Relaxed structures: R-3 Mo3Te4(01-12) on Im-3m V(110)

1 cell of Mo3Te4(01-12) on 12 of V(110), with [01-1-1] along [1-12]; the film is strained by +2.6% and +0.4% in the plane and −0.6% along its normal. The learned potential PET-MAD placed the film on the substrate, for up to three pairs of terminations. DFT then relaxed up to 6 Å on each side of the interface, with the rest of the substrate held and the rest of the film rigid, and the same atoms of each slab alone.

The interface (18 Mo, 24 Te and 72 V atoms), relaxed in r2SCAN+rVV10:
114
Lattice="0 7.2968 0 -10.3192 0 0 0 0 40.32" pbc="T T F"
V -9.457 1.204 7.03
V -6.877 1.204 7.03
V -4.297 1.204 7.03
V -1.717 1.204 7.03
V -10.317 3.636 7.03
V -7.737 3.636 7.03
V -5.157 3.636 7.03
V -2.577 3.636 7.03
V -8.597 6.069 7.03
V -6.017 6.069 7.03
V -3.437 6.069 7.03
V -0.857 6.069 7.03
V -8.599 2.423 8.995
V -6.019 2.423 8.995
V -3.439 2.423 8.995
V -0.859 2.423 8.995
V -9.459 4.855 8.995
V -6.879 4.855 8.995
V -4.299 4.855 8.995
V -1.719 4.855 8.995
V -7.739 7.288 8.995
V -5.159 7.288 8.995
V -2.579 7.288 8.995
V 0.001 7.288 8.995
V -9.46 1.214 11.129
V -6.88 1.214 11.129
V -4.3 1.214 11.129
V -1.721 1.214 11.129
V -7.74 3.647 11.129
V -5.16 3.647 11.129
V -2.58 3.647 11.129
V -0.001 3.647 11.129
V -8.6 6.079 11.129
V -6.02 6.079 11.129
V -3.44 6.079 11.129
V -0.861 6.079 11.129
V -4.282 4.863 13.125
V -5.173 0.008 13.205
V -2.528 0.01 13.208
V -8.609 2.44 13.218
V -6.053 2.442 13.189
V -3.413 2.439 13.192
V -0.808 2.431 13.226
V -9.463 4.872 13.246
V -6.927 4.893 13.178
V -1.666 4.878 13.192
V -10.305 7.29 13.247
V -7.79 0.019 13.264
V -5.254 3.585 15.106
V -2.492 3.641 15.24
V -6.033 6.159 15.213
V -3.366 6.153 15.187
V -4.313 1.233 15.289
V -1.677 1.198 15.312
V -10.247 3.682 15.343
V -7.762 3.682 15.344
V -9.407 1.191 15.361
V -6.912 1.249 15.374
V -8.633 6.113 15.404
V -0.827 6.07 15.401
V -4.252 4.724 16.766
V -0.692 2.46 17.18
V -6.74 5.092 17.234
V -3.466 2.345 17.309
V -2.563 0.013 17.422
V -5.179 0.108 17.368
V -7.753 0.045 17.492
V -8.479 2.417 17.506
V -6.021 2.482 17.465
V -1.726 4.808 17.509
V -9.52 4.868 17.531
V -0.121 7.237 17.566
Te -4.061 5.666 19.105
Mo -1.945 2.2 19.353
Te -7.584 4.111 19.42
Te -9.552 1.091 19.793
Mo -4.113 1.075 19.778
Te -0.509 4.725 20.053
Mo -1.733 7.173 20.564
Mo -2.993 3.941 21.083
Te -5.415 2.752 21.48
Mo -0.725 2.452 21.756
Te -4.117 6.479 21.989
Mo -3.07 1.6 22.459
Te -7.447 7.122 22.81
Te -0.843 0.088 23.179
Te -8.798 3.564 23.16
Te -2.144 3.871 23.626
Mo -6.574 2.137 24.014
Mo -8.963 1.177 24.638
Te -4.22 0.917 24.957
Te -5.604 4.526 25.048
Mo -6.747 7.205 25.462
Mo -8.1 3.52 25.839
Te -9.246 6.204 26.249
Te -0.31 2.518 26.345
Mo -5.893 2.252 26.666
Mo -8.279 1.295 27.288
Te -2.237 6.734 27.617
Te -3.596 3.239 28.033
Te -6.06 7.111 28.088
Te -7.405 3.609 28.49
Mo -1.375 1.747 28.857
Mo -3.773 0.795 29.435
Te -9.336 0.536 29.845
Te -0.414 4.151 29.96
Mo -1.615 6.799 30.297
Mo -2.96 3.079 30.69
Te -4.112 5.754 31.058
Te -5.417 1.979 31.264
Mo -0.787 1.873 31.488
Mo -3.068 0.822 32.088
Te -0.812 6.823 32.937
Te -2.304 3.141 33.364

The strained slab of R-3 Mo3Te4(01-12) alone (18 Mo and 24 Te atoms), relaxed in r2SCAN+rVV10:
42
Lattice="0 7.2968 0 -10.3192 0 0 0 0 28.8" pbc="T T F"
Te -2.253 0.27 6.706
Te -3.546 3.849 7.021
Mo -1.339 2.546 7.958
Mo -3.727 1.566 8.548
Te -9.386 1.298 8.726
Te -0.416 4.915 8.956
Mo -1.561 0.286 9.39
Mo -2.879 3.884 9.722
Te -4.124 6.574 9.982
Te -5.463 2.895 10.16
Mo -0.687 2.544 10.584
Mo -3.132 1.628 11.166
Te -7.397 7.18 11.566
Te -8.777 3.619 11.949
Te -0.915 0.181 12.027
Te -2.253 3.962 12.353
Mo -6.531 2.184 12.766
Mo -8.92 1.223 13.39
Te -4.177 0.964 13.71
Te -5.561 4.573 13.801
Mo -6.704 7.252 14.214
Mo -8.057 3.567 14.591
Te -9.203 6.25 15.001
Te -0.267 2.565 15.097
Mo -5.85 2.299 15.419
Mo -8.236 1.342 16.041
Te -2.194 6.781 16.37
Te -3.553 3.286 16.785
Te -6.017 7.157 16.841
Te -7.362 3.656 17.242
Mo -1.333 1.794 17.609
Mo -3.731 0.842 18.187
Te -9.294 0.583 18.597
Te -0.371 4.197 18.713
Mo -1.572 6.846 19.049
Mo -2.917 3.126 19.442
Te -4.069 5.801 19.81
Te -5.374 2.026 20.016
Mo -0.744 1.92 20.24
Mo -3.025 0.869 20.84
Te -0.769 6.87 21.69
Te -2.261 3.188 22.116
